Relaxed surfaces of Ra2BaWO6 (Fm-3m)

Miller indices refer to the conventional cell with roughly a = 8.9 Å. A slab's termination, or an adsorbate's site, needn't be the most stable one. Unless it was free, the lattice is the bulk crystal's, which may come from another functional.

A (100) slab (6 Ba, 36 O, 12 Ra and 6 W atoms), relaxed in r2SCAN with the first 24 atoms held:
60
Lattice="8.9172 0 0 0 8.9172 0 0 0 29.2958" pbc="T T F"
Ra 2.229 2.229 12.419
Ra 6.688 2.229 12.419
Ra 2.229 6.688 12.419
Ra 6.688 6.688 12.419
O 0 0 12.723
O 4.459 4.459 12.723
W 0 0 14.648
O 1.925 0 14.648
Ba 4.459 0 14.648
O 6.992 0 14.648
O 0 1.925 14.648
O 4.459 2.533 14.648
Ba 0 4.459 14.648
O 2.533 4.459 14.648
W 4.459 4.459 14.648
O 6.384 4.459 14.648
O 4.459 6.384 14.648
O 0 6.992 14.648
O 0 0 16.573
O 4.459 4.459 16.573
Ra 2.229 2.229 16.877
Ra 6.688 2.229 16.877
Ra 2.229 6.688 16.877
Ra 6.688 6.688 16.877
O 4.713 0 8.413
O 8.663 4.459 8.413
Ra 6.688 2.229 8.531
Ra 6.688 6.688 8.531
O 6.709 0 10.017
O 6.666 4.459 10.017
Ba 0.287 0 10.181
W 4.584 0 10.249
Ba 4.171 4.459 10.181
W 8.792 4.459 10.249
O 4.708 1.945 10.305
O 8.668 2.514 10.305
O 8.668 6.404 10.305
O 4.708 6.972 10.305
O 2.764 0 10.682
O 1.695 4.459 10.682
O 5.035 0 12.12
O 8.341 4.459 12.12
O 5.035 0 17.176
O 8.341 4.459 17.176
O 2.764 0 18.614
O 1.695 4.459 18.614
W 4.584 0 19.046
O 4.708 1.945 18.991
O 8.668 2.514 18.991
W 8.792 4.459 19.046
O 8.668 6.404 18.991
O 4.708 6.972 18.991
Ba 0.287 0 19.115
Ba 4.171 4.459 19.115
O 6.709 0 19.279
O 6.666 4.459 19.279
Ra 6.688 2.229 20.765
Ra 6.688 6.688 20.765
O 4.713 0 20.883
O 8.663 4.459 20.883

A (100) slab (3 Ba, 18 O, 6 Ra and 3 W atoms), relaxed in r2SCAN with the first 10 atoms held:
30
Lattice="6.3054 0 0 0 6.3054 0 0 0 27.3705" pbc="T T F"
W 0 0 12.419
O 1.361 1.361 12.419
O 4.944 1.361 12.419
Ba 3.153 3.153 12.419
O 1.361 4.944 12.419
O 4.944 4.944 12.419
O 0 0 14.344
Ra 3.153 0 14.648
Ra 0 3.153 14.648
O 3.153 3.153 14.952
Ba 0 0 7.611
O 1.828 1.828 8.038
O 4.478 1.828 8.038
O 1.828 4.478 8.038
O 4.478 4.478 8.038
W 3.153 3.153 8.252
O 3.153 3.153 10.036
Ra 3.153 0 10.115
Ra 0 3.153 10.115
O 0 0 10.423
Ba 0 0 16.937
O 1.792 1.792 16.885
O 4.513 1.792 16.885
W 3.153 3.153 16.907
O 1.792 4.513 16.885
O 4.513 4.513 16.885
O 3.153 3.153 18.819
Ra 3.153 0 18.872
Ra 0 3.153 18.872
O 0 0 19.372

A (210) slab (12 Ba, 72 O, 24 Ra and 12 W atoms), relaxed in r2SCAN with the first 48 atoms held:
120
Lattice="10.9213 0 0 -3.6404 16.2805 0 0 0 27.8836" pbc="T T F"
O 8.853 5.809 11.812
O 1.572 13.949 11.812
Ra 1.82 1.628 11.948
Ra 3.64 5.698 11.948
Ra 5.461 9.768 11.948
Ra 7.281 13.838 11.948
O 7.529 1.517 12.084
O 0.248 9.657 12.084
O 6.495 6.864 12.673
O -0.786 15.004 12.673
W 9.101 0.814 12.945
O 9.887 2.572 12.945
Ba 0 4.884 12.945
O 1.034 7.197 12.945
W 1.82 8.954 12.945
O 2.606 10.712 12.945
Ba 3.64 13.024 12.945
O 4.675 15.337 12.945
O 4.426 2.905 13.217
O 8.067 11.045 13.217
O 10.673 0.111 13.806
O 3.392 8.251 13.806
Ra 5.461 0 13.942
Ra 7.281 4.07 13.942
Ra -1.82 8.14 13.942
Ra 0 12.21 13.942
O 2.068 3.959 14.078
O 5.709 12.099 14.078
O 8.315 1.166 14.667
O 1.034 9.306 14.667
O 2.854 1.499 14.939
W 3.64 3.256 14.939
O 4.426 5.014 14.939
Ba 5.461 7.326 14.939
O 6.495 9.639 14.939
W 7.281 11.396 14.939
O -2.854 13.154 14.939
Ba -1.82 15.466 14.939
O -1.034 5.347 15.211
O 2.606 13.487 15.211
O 5.212 2.553 15.8
O -2.068 10.693 15.8
Ra 0 2.442 15.936
Ra 1.82 6.512 15.936
Ra 3.64 10.582 15.936
Ra 5.461 14.652 15.936
O 7.529 6.401 16.072
O 0.248 14.541 16.072
O 0.901 4.47 7.951
O 6.562 11.849 8.233
Ra 3.563 0.46 8.328
Ra 5.927 4.746 8.261
O 3.749 3.103 8.413
O 3.615 13.035 8.688
O 7.023 2.392 8.915
Ba 3.701 8.179 8.938
W 2.158 3.904 9.032
Ba 7.163 16.168 8.969
O -0.186 9.807 9.091
O 1.523 2.051 9.193
O 3.187 5.512 9.179
O 8.056 6.003 9.317
W 5.186 12.323 9.252
O 0.806 14.431 9.304
O 4.393 10.586 9.427
O 5.817 14.166 9.549
Ba -2.157 10.718 10.005
O 5.699 7.287 10.077
Ra 1.599 11.373 10.073
O -1.678 15.315 10.085
Ra 3.435 15.486 10.111
Ra 8.99 3.36 10.193
Ra -0.161 7.562 10.192
O 1.681 4.113 10.824
O 4.279 0.205 10.911
Ba 5.441 2.45 10.89
W 7.291 6.609 10.924
W -0.082 14.54 10.94
O 6.372 4.804 10.991
O 8.125 8.312 10.993
O -0.821 12.828 11.006
O 9.907 0.545 11.14
O 5.524 12.17 11.086
O 2.607 8.515 11.155
O 2.853 3.695 16.728
O 6.475 11.665 16.744
O 10.858 0.04 16.798
O 8.257 3.898 16.891
O -0.911 7.406 16.893
W 1.902 13.95 16.943
O 2.641 15.663 16.877
W 9.091 5.601 16.959
Ba 0.019 9.76 16.994
O 1.182 12.006 16.972
O 3.78 8.097 17.059
Ra 5.621 4.648 17.692
Ra 7.392 8.851 17.691
Ra 3.862 0.837 17.811
O -0.238 4.923 17.806
Ra -1.615 13.004 17.772
O 3.498 13.176 17.799
Ba 7.617 1.492 17.879
O 6.925 14.325 18.335
O 1.067 1.624 18.457
O 8.326 6.207 18.566
O 1.014 14.059 18.579
W -3.366 16.168 18.632
O 2.273 6.698 18.704
O 3.937 10.159 18.69
O 5.646 2.403 18.793
Ba 1.76 4.031 18.945
W 3.303 8.306 18.852
Ba 5.578 12.323 18.915
O -1.562 9.819 18.968
O -1.795 15.456 19.196
O 1.711 9.107 19.471
Ra -0.467 7.464 19.622
Ra 1.898 11.75 19.556
O 9.82 0.361 19.651
O 4.56 7.741 19.932

A (311) slab (8 Ba, 48 O, 16 Ra and 8 W atoms), relaxed in r2SCAN with the first 30 atoms held:
80
Lattice="10.9213 0 0 3.6404 12.0739 0 0 0 26.6745" pbc="T T F"
O 8.315 2.208 11.412
O 9.349 5.638 11.412
O 10.135 8.245 11.412
O 11.169 11.675 11.412
W 9.101 0.549 11.993
W 10.921 6.586 11.993
O 10.673 1.497 12.573
O 11.707 4.927 12.573
O 12.493 7.534 12.573
O 13.527 10.964 12.573
Ra 5.461 1.646 12.665
Ra 7.281 7.683 12.665
O 6.247 4.702 12.94
O 8.067 10.739 12.94
Ba 1.82 2.744 13.337
Ba 3.64 8.781 13.337
O 8.315 0.786 13.734
O 10.135 6.823 13.734
Ra 9.101 3.842 14.009
Ra 10.921 9.879 14.009
O 2.854 0.561 14.101
O 3.889 3.991 14.101
O 4.675 6.598 14.101
O 5.709 10.028 14.101
W 5.461 4.939 14.682
W 7.281 10.976 14.682
O 6.247 3.28 15.262
O 7.033 5.887 15.262
O 8.067 9.317 15.262
O 8.853 11.924 15.262
Ba 6.088 11.352 7.566
O 5.207 8.716 7.778
O 4.375 0.805 8.285
O 9.005 4.232 8.701
Ra 9.694 6.657 8.722
O 10.729 10.387 8.714
Ra 7.377 0.837 8.867
O 3.067 3.663 9.047
O 1.923 1.144 9.096
W 5.724 8.264 9.424
W 3.59 2.019 9.474
O 5.266 6.485 9.515
O 6.39 10.152 9.63
O 7.492 7.818 9.789
O 5.363 2.421 10.07
Ra 10.789 3.103 10.06
O 9.87 0.287 10.24
Ra 12.539 9.488 10.195
Ba 7.114 4.465 10.295
O 11.795 6.363 10.256
Ba 8.909 10.264 10.372
O 4.587 8.648 10.853
Ra 3.331 5.611 11.164
O 3.169 1.749 11.272
Ra 5.209 11.585 11.486
Ra 3.892 12.014 15.188
O 13.213 9.776 15.403
Ra 2.13 5.914 15.511
O 0.874 2.877 15.821
Ba 7.472 1.261 16.302
O 4.587 5.162 16.418
Ba 9.268 7.06 16.38
O 6.512 11.238 16.434
Ra 3.842 2.037 16.48
Ra 5.592 8.422 16.615
O 11.018 9.104 16.604
O 8.89 3.707 16.885
O 9.992 1.374 17.044
O 11.116 5.04 17.16
W 12.792 9.506 17.201
W 10.658 3.261 17.25
O 2.394 7.862 17.627
O 3.538 10.381 17.578
Ra 9.005 10.688 17.808
O 5.653 1.138 17.961
Ra 6.688 4.868 17.952
O 7.377 7.294 17.974
O 12.007 10.72 18.39
O 11.175 2.809 18.897
Ba 10.294 0.173 19.109

A (111) slab (6 Ba, 36 O, 12 Ra and 6 W atoms), relaxed in r2SCAN with the first 22 atoms held:
60
Lattice="6.3054 0 0 0 10.9213 0 0 0 31.365" pbc="T T F"
Ba 0 3.64 13.108
Ba 3.153 9.101 13.108
Ra 3.153 1.82 14.395
Ra 0 7.281 14.395
O 0 1.572 14.571
O 1.791 4.675 14.571
O 4.514 4.675 14.571
O 3.153 7.033 14.571
O 1.361 10.135 14.571
O 4.944 10.135 14.571
W 0 0 15.683
W 3.153 5.461 15.683
O 1.361 0.786 16.794
O 4.944 0.786 16.794
O 3.153 3.889 16.794
O 1.791 6.247 16.794
O 4.514 6.247 16.794
O 0 9.349 16.794
Ra 0 3.64 16.97
Ra 3.153 9.101 16.97
Ba 3.153 1.82 18.257
Ba 0 7.281 18.257
Ba 0 10.906 8.178
O 3.153 2.772 8.88
O 0 8.673 9.11
Ra 0 3.968 9.407
Ra 3.153 8.83 9.519
O 1.758 0.538 9.699
O 4.548 0.538 9.699
O 1.394 6.322 9.67
O 4.911 6.322 9.67
W 3.153 1.786 10.405
W 0 7.288 10.482
O 1.778 2.898 11.236
O 4.528 2.898 11.236
O 1.349 8.336 11.479
O 4.956 8.336 11.479
Ra 3.153 5.423 11.741
O 0 5.967 11.93
Ra 0 10.876 11.929
O 3.153 0.633 12.031
O 3.153 10.288 19.334
Ra 0 0.045 19.436
O 0 4.955 19.435
Ra 3.153 5.498 19.624
O 1.349 2.585 19.886
O 4.956 2.585 19.886
O 1.778 8.023 20.129
O 4.528 8.023 20.129
W 0 3.633 20.883
W 3.153 9.135 20.96
O 1.394 4.599 21.695
O 4.911 4.599 21.695
O 1.758 10.383 21.666
O 4.548 10.383 21.666
Ra 3.153 2.092 21.846
Ra 0 6.954 21.958
O 0 2.248 22.255
O 3.153 8.149 22.485
Ba 0 0.015 23.187
